Computed properties of La2CuSiAl6 (P4mm)

La2CuSiAl6 was derived from La2CuGaAl6 (P4mm; itself a constructed crystal) by replacing Ga by Si.

r2SCAN: meta-GGA DFT (our DFT code), gave the structure
PBEsol: plane-wave DFT (our DFT code), relaxed for itself
PET-OMat-S: machine-learned potential, relaxed for itself

Computing times, on virtual CPUs of a shared AMD EPYC server
Method | k-points | One run
r2SCAN (our DFT code) | 7×7×3 | 47 s on 1 CPU
PBEsol (our DFT code) | 7×7×3 | 21 s on 1 CPU
LAK (VASP) | 7×7×3 | not given
HSE06 (our DFT code) | 7×7×3 | 69 s on 4 CPUs
PET-OMat-S | n/a | 1.1 s on 1 CPU
One run is the wall time to compute the 10-atom cell from scratch, at fixed geometry with those k-points, plus any analysis of its bands, orbitals and charges, which differs between methods.

The resistivity is only the part that phonons cause in a perfect, ordered crystal, by the Boltzmann equation with harmonic phonons and no thermal expansion. In tests, half of 74 compounds measured 1.1 to 2 times r2SCAN's value, or 1.2 to 2.1 times PBEsol's, in part from their defects. A quarter measured more, carbides often several times as much, and a few about a third less than was computed. The mean over directions is the inverse of the mean conductivity, and is near a polycrystal's value.

Formation energy (eV/atom): r2SCAN gives −0.458, PBEsol gives −0.431, PET-OMat-S gives −0.440
Volume per atom (Å³): r2SCAN gives 19.90, PBEsol gives 19.47, PET-OMat-S gives 19.99
Resistivity from phonons at 300 K (mean over directions), in μΩ cm: r2SCAN gives 54.4, PBEsol gives 37.4
Bulk modulus (GPa): PBEsol gives 84, PET-OMat-S gives 77

It has no band gap in r2SCAN. It has none in HSE06 either.

At 0 K, r2SCAN finds no imaginary vibration in a supercell of 180 atoms.

The crystal is tetragonal (P4mm). Its primitive cell in POSCAR format:
La2CuSiAl6
1.0
4.2966 0 0
0 4.2966 0
0 0 10.7784
Al Cu Si La
6 1 1 2
Direct
0 0 0.5994
0.5 0.5 0.1115
0.5 0 0.2566
0 0.5 0.2566
0.5 0 0.7456
0 0.5 0.7456
0 0 0.3733
0.5 0.5 0.8802
0 0 0.9979
0.5 0.5 0.4945